Relaxed structures: Al0.8125Ga0.1875As0.75Sb0.25/Al0.8125Ga0.1875As0.25Sb0.75 on InP(001)

Each layer is strained to the substrate's lattice, and an alloy is one quasirandom cell.

Bulk Al0.8125Ga0.1875As0.25Sb0.75, strained in its (001) plane (13 Al, 4 As, 3 Ga and 12 Sb atoms), relaxed in r2SCAN+rVV10:
32
Lattice="8.3226 0 0 0 8.3226 0 0 0 12.3338" pbc="T T T"
Al 4.045 4.05 0.738
Al 4.057 0.101 0.756
Al 0.123 4.152 0.839
Al 0.11 0.004 0.861
As 2.111 0.013 2.283
Sb 6.219 0.02 2.279
As 2.111 4.144 2.281
Sb 6.221 4.134 2.287
Al 2.085 2.079 3.666
Al 2.103 6.24 3.659
Ga 6.244 2.06 3.882
Al 6.23 6.256 3.86
Sb 0.061 2.056 5.353
Sb 4.106 2.056 5.354
Sb 0.063 6.268 5.371
Sb 4.104 6.271 5.376
Al 0.012 4.139 6.93
Al 4.149 4.153 6.908
Al 0.12 0.025 7.029
Al 4.045 0.012 7.011
As 2.097 0.036 8.513
Sb 6.228 0.025 8.512
Sb 2.095 4.142 8.51
Sb 6.225 4.133 8.519
Al 2.087 6.353 9.935
Ga 2.153 2.003 10.031
Al 6.24 6.244 10.08
Ga 6.137 2.073 10.159
Sb 0.035 2.063 11.583
As 4.093 2.061 11.581
Sb 0.056 6.254 11.595
Sb 4.108 6.251 11.599

A superlattice of the two layers (39 Al, 23 As, 9 Ga and 25 Sb atoms), relaxed in r2SCAN:
96
Lattice="8.3226 0 0 0 8.3226 0 0 0 35.5583" pbc="T T T"
Al 0.026 4.149 0.571
Ga 4.131 4.164 0.665
Al 0.034 0.024 0.76
Ga 4.129 0.007 0.804
As 6.268 0.028 2.121
As 2.053 0.026 2.217
Sb 2.05 4.142 2.22
Sb 6.266 4.144 2.158
Al 1.964 6.351 3.646
Al 6.349 6.375 3.571
Al 2.072 1.978 3.733
Al 6.251 1.954 3.662
As 4.189 2.012 5.062
As 8.295 2.028 5.078
Sb 4.184 6.273 5.052
As 8.289 6.295 5.087
Al 8.223 4.153 6.396
Al 8.308 0.008 6.518
Al 4.276 4.044 6.463
Ga 4.17 0.064 6.575
As 2.066 0.017 7.902
As 6.253 0.013 7.909
Sb 2.074 4.148 7.905
As 6.263 4.142 7.914
Al 6.253 2.053 9.286
Al 6.239 6.266 9.266
Al 2.071 1.966 9.377
Al 2.083 6.36 9.354
As 4.189 2.033 10.68
As 8.294 2.016 10.673
As 4.188 6.291 10.677
As 8.295 6.302 10.673
Al 8.31 4.146 11.909
Ga 4.176 4.164 11.977
Ga 4.204 0 12.146
Al 8.292 0.015 12.128
As 2.067 0.021 13.476
Sb 2.061 4.145 13.481
Sb 6.266 4.145 13.539
As 6.267 0.02 13.573
Al 1.991 6.351 14.906
Al 2.078 1.975 14.982
Al 6.35 6.343 14.995
Al 6.245 1.983 15.071
As 0.042 2.047 16.402
As 4.119 2.038 16.407
As 0.048 6.272 16.414
Sb 4.134 6.262 16.419
Al 0.103 0.006 17.805
Al 0.092 4.15 17.758
Al 4.05 0.095 17.908
Al 4.063 4.046 17.852
As 2.045 0.012 19.318
Sb 6.266 0.015 19.317
As 2.049 4.145 19.271
Sb 6.265 4.135 19.324
Al 2.049 2.089 20.675
Al 2.062 6.231 20.67
Ga 6.276 2.057 20.907
Al 6.254 6.255 20.89
Sb 4.102 2.059 22.334
Sb 0.068 2.059 22.399
Sb 0.063 6.266 22.417
Sb 4.093 6.27 22.358
Al 4.147 4.154 23.896
Al 4.042 0.015 23.998
Al 0.011 4.141 23.962
Al 0.123 0.026 24.057
As 2.107 0.04 25.519
Sb 6.22 0.026 25.514
Sb 2.105 4.147 25.514
Sb 6.214 4.135 25.522
Al 2.09 6.356 26.935
Ga 2.152 2.01 27.032
Al 6.24 6.245 27.079
Ga 6.132 2.077 27.158
Sb 0.034 2.069 28.583
As 4.091 2.067 28.574
Sb 4.109 6.249 28.592
Sb 0.059 6.254 28.594
Al 4.06 0.104 30.064
Al 4.041 4.052 30.063
Al 0.109 0.007 30.189
Al 0.132 4.154 30.179
As 2.125 0.018 31.588
Sb 6.207 0.024 31.592
As 2.125 4.145 31.626
Sb 6.213 4.135 31.601
Al 2.107 2.06 32.992
Al 2.122 6.265 32.979
Ga 6.225 2.064 33.194
Al 6.213 6.257 33.164
Sb 0.056 2.034 34.625
Sb 0.057 6.297 34.635
Sb 4.116 2.053 34.711
Sb 4.114 6.279 34.718
